Relaxed surfaces of CuBr (F-43m)

Miller indices refer to the conventional cell with roughly a = 5.6 Å. A slab's termination, or an adsorbate's site, needn't be the most stable one. Unless it was free, the lattice is the bulk crystal's, which may come from another functional.

A (110) slab (8 Br and 8 Cu atoms), relaxed in r2SCAN with the first 8 atoms held:
16
Lattice="3.999 0 0 0 5.6554 0 0 0 28.1364" pbc="T T F"
Cu 0 0 11.069
Br 1.999 1.414 11.069
Cu 1.999 2.828 13.068
Br 0 4.242 13.068
Cu 0 0 15.068
Br 1.999 1.414 15.068
Cu 1.999 2.828 17.067
Br 0 4.242 17.067
Br 1.999 1.349 6.898
Cu 0 0.659 8.033
Cu 1.999 2.572 8.913
Br 0 4.153 9.121
Br 1.999 1.326 19.015
Cu 0 5.399 19.224
Cu 1.999 3.487 20.104
Br 0 4.177 21.239

A (110) slab (16 Br and 16 Cu atoms), relaxed in r2SCAN:
32
Lattice="3.999 0 0 0 11.3108 0 0 0 30.1358" pbc="T T F"
Br 1.999 1.221 6.959
Cu 0 0.87 8.232
Cu 1.999 2.471 9.014
Br 0 9.747 8.968
Br 0 3.981 9.057
Cu 1.999 9.254 10.279
Cu 0 5.411 10.941
Cu 0 11.136 10.916
Br 1.999 6.904 11.009
Br 1.999 1.291 11.215
Cu 1.999 8.549 12.764
Br 0 4.169 13.071
Br 0 9.92 13.142
Cu 1.999 2.77 13.182
Br 1.999 7.093 14.914
Cu 0 5.702 14.97
Cu 0 0.046 15.166
Br 1.999 1.438 15.221
Br 0 4.265 16.993
Cu 1.999 8.425 16.954
Br 0 9.824 17.064
Cu 1.999 2.894 17.372
Br 1.999 6.947 18.92
Br 1.999 1.248 19.127
Cu 0 5.481 19.22
Cu 0 11.067 19.195
Cu 1.999 3.598 19.857
Cu 1.999 8.127 21.122
Br 0 9.636 21.079
Br 0 4.092 21.167
Cu 0 6.526 21.904
Br 1.999 6.876 23.177

A (100) slab (12 Br and 12 Cu atoms), relaxed in r2SCAN:
24
Lattice="5.6554 0 0 0 5.6554 0 0 0 31.1062" pbc="T T F"
Br 1.583 1.583 8.404
Br 4.073 4.073 8.404
Cu 0 0 8.679
Cu 2.828 0 9.789
Cu 0 2.828 9.789
Br 4.241 1.414 11.31
Br 1.414 4.241 11.31
Cu 0 0 12.717
Cu 2.828 2.828 12.725
Br 1.413 1.413 14.139
Br 4.242 4.242 14.139
Cu 2.828 0 15.553
Cu 0 2.828 15.553
Br 4.241 1.414 16.967
Br 1.414 4.241 16.967
Cu 0 0 18.381
Cu 2.828 2.828 18.389
Br 1.413 1.413 19.796
Br 4.242 4.242 19.796
Cu 2.828 0 21.317
Cu 0 2.828 21.317
Cu 2.828 2.828 22.427
Br 4.41 1.245 22.702
Br 1.245 4.41 22.702

A (211) slab (28 Br and 28 Cu atoms), relaxed in r2SCAN with the first 28 atoms held:
56
Lattice="7.9979 0 0 0 9.7954 0 0 0 30.3016" pbc="T T F"
Br 0 4.081 11.688
Br 3.999 4.081 11.688
Cu 0 6.53 11.688
Cu 3.999 6.53 11.688
Br 1.999 0.816 12.842
Br 5.998 0.816 12.842
Cu 1.999 3.265 12.842
Cu 5.998 3.265 12.842
Cu 0 0 13.996
Cu 3.999 0 13.996
Br 0 7.347 13.996
Br 3.999 7.347 13.996
Br 1.999 4.081 15.151
Br 5.998 4.081 15.151
Cu 1.999 6.53 15.151
Cu 5.998 6.53 15.151
Br 0 0.816 16.305
Br 3.999 0.816 16.305
Cu 0 3.265 16.305
Cu 3.999 3.265 16.305
Cu 1.999 0 17.46
Cu 5.998 0 17.46
Br 1.999 7.347 17.46
Br 5.998 7.347 17.46
Br 0 4.081 18.614
Br 3.999 4.081 18.614
Cu 0 6.53 18.614
Cu 3.999 6.53 18.614
Br 0 7.199 6.664
Br 2.101 4.232 8.144
Br 5.897 4.232 8.144
Cu 0 8.702 8.368
Cu 1.245 6.441 8.656
Cu 6.753 6.441 8.656
Br 3.999 0.86 9.177
Cu 0 4.2 9.233
Br 0 0.957 9.38
Cu 3.999 3.274 9.362
Cu 2.078 0.261 10.445
Cu 5.92 0.261 10.445
Br 2.032 7.493 10.633
Br 5.966 7.493 10.633
Br 1.979 0.994 19.702
Br 6.019 0.994 19.702
Cu 3.999 9.528 19.891
Cu 1.967 3.612 19.993
Cu 6.031 3.612 19.993
Br 0 7.608 20.821
Br 3.999 7.382 20.92
Cu 1.832 6.095 20.952
Cu 6.166 6.095 20.952
Cu 0 0.619 21.121
Br 2.059 4.162 22.281
Br 5.939 4.162 22.281
Cu 0 2.904 22.377
Br 0 0.81 23.417

A (331) slab (12 Br and 12 Cu atoms), relaxed in r2SCAN with the first 10 atoms held:
24
Lattice="3.999 0 0 1.9995 8.7155 0 0 0 28.7361" pbc="T T F"
Cu 3.999 0.917 11.287
Br 3.999 5.505 12.26
Cu 1.999 4.128 12.584
Br 0 0 13.557
Cu 3.999 7.339 13.882
Br 1.999 3.211 14.855
Cu 3.999 1.835 15.179
Br 3.999 6.422 16.152
Cu 1.999 5.046 16.476
Br 3.999 0.917 17.449
Br 1.999 1.199 6.983
Cu 3.999 0.992 8.26
Br 3.999 4.41 8.412
Cu 1.999 2.949 8.607
Cu 3.999 6.301 9.824
Br 1.999 7.736 9.753
Br 1.999 2.271 11.057
Cu 3.999 8.151 17.909
Br 1.999 4.028 18.753
Cu 1.999 6.475 18.867
Cu 3.999 2.501 19.28
Br 3.999 7.269 20.153
Cu 1.999 0.987 20.523
Br 3.999 1.846 21.556
